Relaxed surfaces of GeAl2S (I-42d)

Miller indices refer to the conventional cell with roughly a = 5.5 Å, c = 11.2 Å. A slab's termination, or an adsorbate's site, needn't be the most stable one. Unless it was free, the lattice is the bulk crystal's, which may come from another functional.

A (110) slab (12 Al, 6 Ge and 6 S atoms), relaxed in r2SCAN:
24
Lattice="6.8912 0 0 -2.4002 6.4597 0 0 0 23.7658" pbc="T T F"
Ge -1.09 3.058 6.475
S 3.393 0.055 7.039
Al 3.669 2.363 7.44
Al -0.923 5.286 7.455
Al -0.158 2.519 8.71
S 6.858 0.026 8.856
Al 2.158 5.719 8.932
Ge 2.115 3.311 9.006
S 5.594 3.286 10.819
Ge 3.412 0.079 10.915
Al -1.283 5.701 10.892
Al 3.289 2.501 10.975
Al -0.157 2.501 12.791
Ge 6.857 0.079 12.851
S 2.148 3.286 12.947
Al 2.163 5.701 12.874
Ge 5.561 3.311 14.76
Al -1.287 5.719 14.834
S 3.412 0.026 14.91
Al 3.288 2.519 15.056
Al 0.224 2.363 16.326
Al 2.522 5.286 16.311
S 6.838 0.055 16.727
Ge 2.356 3.058 17.291

A (102) slab (24 Al, 12 Ge and 12 S atoms), relaxed in r2SCAN:
48
Lattice="5.5631 0 0 0 15.8698 0 0 0 23.8489" pbc="T T F"
Ge 2.948 9.867 6.43
Ge 2.972 5.903 6.487
S 2.747 13.964 7.036
S 2.743 2.013 7.074
Al 1.757 7.929 7.315
Al 1.708 11.761 7.337
Al 1.719 0.025 7.625
Al 1.777 4.129 7.581
Al 4.06 9.844 8.624
Al 3.957 5.975 8.763
S 5.493 7.902 8.943
Ge 5.44 11.842 8.872
Al 4.125 13.865 8.916
Ge 5.385 0.05 9.036
Al 4.085 2.081 9.037
S 5.483 4.008 9.03
S 2.694 9.912 10.817
Ge 2.724 5.989 10.867
Al 1.301 11.869 10.858
S 2.687 13.909 10.909
Al 1.312 0.062 10.988
Ge 2.689 2.059 11.017
Al 1.273 7.938 10.952
Al 1.29 4.046 11.081
Al 4.072 9.941 12.768
Ge 5.47 11.928 12.832
S 5.468 0.078 12.939
Al 4.055 6.049 12.897
Al 4.094 13.925 12.861
Al 4.082 2.118 12.991
S 5.475 4.075 13.031
Ge 5.505 7.998 12.982
S 2.701 9.979 14.819
Al 1.303 11.905 14.812
Ge 2.603 13.937 14.812
Al 1.344 0.122 14.933
S 2.712 6.084 14.906
Ge 2.658 2.144 14.977
Al 1.175 8.012 15.086
Al 1.279 4.143 15.224
Al 4.501 13.962 16.224
Al 4.559 9.858 16.268
Al 4.49 2.226 16.512
Al 4.538 6.058 16.534
S 5.529 0.023 16.813
S 5.525 11.974 16.775
Ge 0.166 4.12 17.419
Ge 0.19 8.084 17.361

A (211) slab (20 Al, 10 Ge and 10 S atoms), relaxed in r2SCAN with the first 14 atoms held:
40
Lattice="6.8912 0 0 0.1548 10.4576 0 0 0 25.7585" pbc="T T F"
Al 4.759 9.733 10.905
Ge 5.846 5.245 11.212
Al 3.565 5.991 11.509
Ge 4.646 1.513 11.82
Al 2.365 2.255 12.127
S 3.6 8.238 12.427
Al 1.313 8.988 12.738
S 2.4 4.506 13.035
Al 0.113 5.26 13.335
Ge 1.2 0.773 13.642
Al 5.81 1.519 13.939
Ge 0.155 7.498 14.25
Al 4.765 8.24 14.557
S 5.846 3.766 14.857
Ge 6.933 9.71 6.776
S 6.124 7.446 7.583
Al 4.915 0.517 7.795
S 4.761 2.829 8.125
Al 3.999 7.481 8.339
Ge 3.373 9.698 8.859
Al 1.062 10.307 9.022
Al 2.882 3.538 9.193
Ge 2.421 5.904 9.3
Al 0.116 6.743 9.624
S 1.147 2.157 9.895
Al 5.813 3.004 10.283
S 7.016 8.914 10.682
Al 3.611 4.523 15.233
S 4.645 0.043 15.405
Al 2.349 0.728 15.796
Ge 3.62 6.771 16.142
Al 1.354 7.518 16.395
Ge 2.284 3.039 16.651
Al 6.869 3.727 17.224
S 1.509 9.687 17.252
Al 5.402 7.603 17.549
Al 6.129 10.243 17.575
S 0.18 6.071 17.898
Al 4.045 2.597 18.193
Ge 6.17 1.963 18.975

A (001) slab (12 Al, 6 Ge and 6 S atoms), relaxed in r2SCAN:
24
Lattice="5.5631 0 0 0 5.5631 0 0 0 30.8945" pbc="T T F"
Ge 0.183 2.54 8.055
S 2.632 0.096 8.62
Al 3.883 3.838 8.688
Al 4.27 1.386 9.768
Al 1.176 4.131 9.767
Ge 2.825 2.853 11.124
S 0.01 0.037 11.291
Al 1.437 1.463 12.583
Al 4.148 4.246 12.632
Ge 2.785 0.088 14.036
S 0.013 2.858 14.023
Al 4.172 1.465 15.447
Al 1.391 4.275 15.447
Ge 5.56 0.088 16.858
S 2.768 2.858 16.871
Al 1.345 1.463 18.312
Al 4.197 4.246 18.263
S 2.772 0.037 19.603
Ge 5.52 2.853 19.77
Al 4.074 1.386 21.126
Al 1.605 4.131 21.127
Al 4.462 3.838 22.206
S 0.149 0.096 22.274
Ge 2.599 2.54 22.84
